Relaxed structures: Pm-3m SrTiO3(110) on Cmcm TlI(001)

4 cells of SrTiO3(110) on 3 of TlI(001), with [1-1-1] along [1-10]; the film is strained by +1.9% and +0.9% in the plane and −0.7% along its normal. The learned potential PET-MAD placed the film on the substrate, for up to three pairs of terminations. DFT then relaxed up to 6 Å on each side of the interface, with the rest of the substrate held and the rest of the film rigid, and the same atoms of each slab alone.

The interface (21 I, 84 O, 28 Sr, 28 Ti and 21 Tl atoms), relaxed in r2SCAN+rVV10:
182
Lattice="-2.2963 6.4261 0 -11.4815 -6.4261 0 0 0 50.4" pbc="T T F"
I -9.189 -4.901 6.875
Tl -9.192 -1.477 6.947
Tl -4.6 -1.477 6.947
I -6.893 1.525 6.875
I -2.3 1.526 6.875
Tl -2.304 4.949 6.947
Tl -11.483 -5.119 9.462
I -11.485 -1.808 9.491
I -6.892 -1.808 9.491
Tl -9.187 1.307 9.462
Tl -4.594 1.307 9.462
I -4.596 4.618 9.491
I -9.185 -4.674 12.167
Tl -9.185 -1.353 12.167
Tl -4.593 -1.353 12.167
I -6.889 1.752 12.167
I -2.296 1.752 12.167
Tl -2.296 5.073 12.167
Tl -11.482 -5.073 14.775
I -11.482 -1.752 14.775
I -6.889 -1.752 14.775
Tl -9.185 1.353 14.775
Tl -4.593 1.353 14.775
I -4.593 4.674 14.775
I -9.185 -4.674 17.382
Tl -9.185 -1.353 17.382
Tl -4.593 -1.353 17.382
I -6.889 1.752 17.382
I -2.296 1.752 17.382
Tl -2.296 5.073 17.382
I -11.57 -1.577 19.899
Tl -9.048 1.419 19.912
I -4.54 4.702 19.913
Tl -11.478 -5.073 19.969
I -6.934 -1.667 19.995
Tl -4.673 1.428 19.979
Tl -4.692 -1.037 22.619
I -6.886 1.829 22.786
Tl -1.745 3.795 22.86
Tl -10.496 0.578 22.99
I -9.892 -2.779 23.335
I -1.17 0.355 23.299
O -12.368 -0.989 24.884
O -5.565 -1.118 24.963
O -10.049 1.974 24.953
O -3.374 2.335 24.992
Sr -10.153 -5.108 25.99
O -12.287 -3.578 26.029
Sr -7.761 -2.029 25.958
Ti -11.327 -1.822 26.047
Sr -5.483 1.291 25.968
Ti -2.237 1.458 25.996
O -9.87 -0.472 26.112
O -3.114 -0.352 26.084
Sr -3.199 4.608 26.068
Ti -4.466 -1.844 26.182
Ti -8.995 1.312 26.208
O -7.649 2.814 26.208
O -7.486 0.266 27.147
O -9.849 -2.93 27.226
O -5.227 3.579 27.182
O -0.662 0.391 27.257
O -12.193 -1.228 27.548
O -9.879 1.929 27.641
O -3.006 1.988 27.59
O -5.267 -1.234 27.652
Ti -4.387 2.89 28.738
O -10.026 -5.156 28.808
Sr -12.413 -3.522 28.782
Ti -8.993 -3.539 28.769
O -7.743 -1.936 28.764
Ti -13.575 -0.301 28.757
Sr -10.142 -0.34 28.837
Ti -6.696 -0.326 28.761
Sr -3.183 -0.271 28.81
O -5.473 1.309 28.761
O -3.153 4.512 28.766
Sr -7.813 2.921 28.866
O -7.835 0.522 30.038
O -10.107 -2.697 30.068
O -0.92 0.52 30.08
O -5.528 3.747 30.054
O -7.804 -4.29 30.226
O -12.385 -1.102 30.196
O -5.537 -1.074 30.22
O -3.224 2.126 30.202
Sr -10.095 -5.12 31.508
O -12.392 -3.513 31.508
Ti -11.244 -1.907 31.508
Sr -7.799 -1.907 31.508
Ti -4.355 -1.907 31.508
O -10.095 -0.3 31.508
O -3.207 -0.3 31.508
Ti -8.947 1.306 31.508
Sr -5.503 1.306 31.508
Ti -2.058 1.306 31.508
O -7.799 2.913 31.508
Sr -3.207 4.519 31.508
O -7.799 -4.316 32.878
O -10.095 -2.71 32.878
O -12.392 -1.103 32.878
O -5.503 -1.103 32.878
O -7.799 0.503 32.878
O -0.91 0.503 32.878
O -3.207 2.11 32.878
O -5.503 3.716 32.878
O -10.095 -5.12 34.248
Sr -12.392 -3.513 34.248
Ti -8.947 -3.513 34.248
O -7.799 -1.907 34.248
Ti -13.54 -0.3 34.248
Sr -10.095 -0.3 34.248
Ti -6.651 -0.3 34.248
Sr -3.207 -0.3 34.248
O -5.503 1.306 34.248
Sr -7.799 2.913 34.248
Ti -4.355 2.913 34.248
O -3.207 4.519 34.248
O -7.799 -4.316 35.617
O -10.095 -2.71 35.617
O -12.392 -1.103 35.617
O -5.503 -1.103 35.617
O -7.799 0.503 35.617
O -0.91 0.503 35.617
O -3.207 2.11 35.617
O -5.503 3.716 35.617
Sr -10.095 -5.12 36.987
O -12.392 -3.513 36.987
Ti -11.244 -1.907 36.987
Sr -7.799 -1.907 36.987
Ti -4.355 -1.907 36.987
O -10.095 -0.3 36.987
O -3.207 -0.3 36.987
Ti -8.947 1.306 36.987
Sr -5.503 1.306 36.987
Ti -2.058 1.306 36.987
O -7.799 2.913 36.987
Sr -3.207 4.519 36.987
O -7.799 -4.316 38.357
O -10.095 -2.71 38.357
O -12.392 -1.103 38.357
O -5.503 -1.103 38.357
O -7.799 0.503 38.357
O -0.91 0.503 38.357
O -3.207 2.11 38.357
O -5.503 3.716 38.357
O -10.084 -5.126 39.726
Sr -12.427 -3.494 39.696
Ti -9.002 -3.474 39.736
O -7.787 -1.913 39.726
Ti -13.595 -0.262 39.736
Sr -10.13 -0.281 39.696
Ti -6.706 -0.261 39.736
Sr -3.241 -0.281 39.696
O -5.491 1.3 39.726
Sr -7.834 2.933 39.696
Ti -4.41 2.952 39.736
O -3.195 4.513 39.726
O -12.235 -1.214 40.935
O -5.346 -1.214 40.935
O -9.938 1.999 40.935
O -3.049 1.999 40.935
O -9.912 -2.827 41.236
O -7.616 0.386 41.236
O -0.727 0.386 41.236
O -5.319 3.599 41.236
Sr -10.158 -5.067 42.449
Sr -7.862 -1.854 42.449
Sr -5.566 1.359 42.449
Sr -3.269 4.572 42.449
Ti -11.478 -1.746 42.481
Ti -4.589 -1.746 42.481
Ti -9.182 1.467 42.481
Ti -2.293 1.467 42.481
O -12.268 -3.597 42.568
O -9.971 -0.384 42.568
O -3.082 -0.384 42.568
O -7.675 2.829 42.568
O -8.023 -4.147 43.515
O -12.616 -0.934 43.515
O -5.727 -0.934 43.515
O -3.43 2.279 43.515

The strained slab of Pm-3m SrTiO3(110) alone (84 O, 28 Sr and 28 Ti atoms), relaxed in r2SCAN+rVV10:
140
Lattice="-2.2963 6.4261 0 -11.4815 -6.4261 0 0 0 32" pbc="T T F"
O -7.954 -4.194 6.752
O -12.546 -0.981 6.752
O -5.658 -0.981 6.752
O -3.361 2.232 6.752
O -12.223 -3.62 7.722
O -9.926 -0.407 7.721
O -3.037 -0.407 7.721
O -7.63 2.806 7.721
Sr -10.099 -5.111 7.779
Sr -7.802 -1.898 7.778
Ti -11.418 -1.792 7.799
Ti -4.529 -1.793 7.798
Sr -5.506 1.315 7.779
Ti -9.122 1.421 7.798
Ti -2.233 1.42 7.799
Sr -3.21 4.528 7.779
O -9.848 -2.864 8.97
O -7.552 0.349 8.97
O -0.663 0.348 8.97
O -5.255 3.561 8.97
O -12.177 -1.247 9.345
O -5.288 -1.247 9.345
O -9.881 1.965 9.345
O -2.992 1.965 9.345
O -10.036 -5.145 10.508
Ti -8.986 -3.513 10.497
O -7.739 -1.932 10.508
Ti -13.579 -0.3 10.497
Ti -6.69 -0.3 10.497
O -5.443 1.281 10.508
Ti -4.394 2.913 10.497
O -3.147 4.494 10.508
Sr -12.399 -3.518 10.558
Sr -10.103 -0.305 10.558
Sr -3.215 -0.305 10.558
Sr -7.807 2.908 10.558
O -10.107 -2.695 11.809
O -7.811 0.517 11.809
O -0.922 0.517 11.809
O -5.514 3.73 11.809
O -7.801 -4.303 11.947
O -12.394 -1.09 11.948
O -5.505 -1.09 11.948
O -3.209 2.123 11.948
Sr -10.094 -5.118 13.25
O -12.39 -3.511 13.25
Ti -11.242 -1.905 13.25
Sr -7.798 -1.905 13.25
Ti -4.353 -1.905 13.25
O -10.094 -0.298 13.25
O -3.205 -0.298 13.25
Ti -8.946 1.308 13.25
Sr -5.501 1.308 13.25
Ti -2.057 1.308 13.25
O -7.798 2.915 13.25
Sr -3.205 4.521 13.25
O -7.798 -4.315 14.62
O -10.094 -2.708 14.62
O -12.39 -1.102 14.62
O -5.501 -1.102 14.62
O -7.798 0.505 14.62
O -0.909 0.505 14.62
O -3.205 2.111 14.62
O -5.501 3.718 14.62
O -10.094 -5.118 15.989
Sr -12.39 -3.511 15.989
Ti -8.946 -3.511 15.989
O -7.798 -1.905 15.989
Ti -13.538 -0.298 15.989
Sr -10.094 -0.298 15.989
Ti -6.649 -0.299 15.989
Sr -3.205 -0.298 15.989
O -5.501 1.308 15.989
Sr -7.798 2.915 15.989
Ti -4.353 2.915 15.989
O -3.205 4.521 15.989
O -7.798 -4.315 17.359
O -10.094 -2.708 17.359
O -12.39 -1.102 17.359
O -5.501 -1.102 17.359
O -7.798 0.505 17.359
O -0.909 0.505 17.359
O -3.205 2.111 17.359
O -5.501 3.718 17.359
Sr -10.094 -5.118 18.729
O -12.39 -3.511 18.729
Ti -11.242 -1.905 18.729
Sr -7.798 -1.905 18.729
Ti -4.353 -1.905 18.729
O -10.094 -0.298 18.729
O -3.205 -0.298 18.729
Ti -8.946 1.308 18.729
Sr -5.501 1.308 18.729
Ti -2.057 1.308 18.729
O -7.798 2.915 18.729
Sr -3.205 4.521 18.729
O -7.798 -4.315 20.099
O -10.094 -2.708 20.099
O -12.39 -1.102 20.099
O -5.501 -1.102 20.099
O -7.798 0.505 20.099
O -0.909 0.505 20.099
O -3.205 2.111 20.099
O -5.501 3.718 20.099
Sr -12.425 -3.492 21.437
Sr -10.129 -0.279 21.437
Sr -3.24 -0.279 21.437
Sr -7.832 2.934 21.437
O -10.082 -5.124 21.468
Ti -9 -3.473 21.478
O -7.786 -1.911 21.468
Ti -13.593 -0.26 21.478
Ti -6.704 -0.26 21.478
O -5.489 1.302 21.468
Ti -4.408 2.953 21.478
O -3.193 4.515 21.468
O -12.233 -1.213 22.677
O -5.344 -1.212 22.677
O -9.937 2.001 22.677
O -3.048 2.001 22.677
O -9.91 -2.825 22.978
O -7.614 0.388 22.978
O -0.725 0.388 22.978
O -5.318 3.601 22.978
Sr -10.156 -5.066 24.19
Sr -7.86 -1.853 24.19
Ti -11.476 -1.744 24.223
Ti -4.587 -1.744 24.223
Sr -5.564 1.36 24.19
Ti -9.18 1.469 24.223
Ti -2.291 1.469 24.223
Sr -3.268 4.573 24.19
O -12.266 -3.596 24.31
O -9.97 -0.383 24.31
O -3.081 -0.383 24.31
O -7.673 2.83 24.31
O -8.021 -4.146 25.257
O -12.614 -0.933 25.257
O -5.725 -0.933 25.257
O -3.429 2.28 25.257
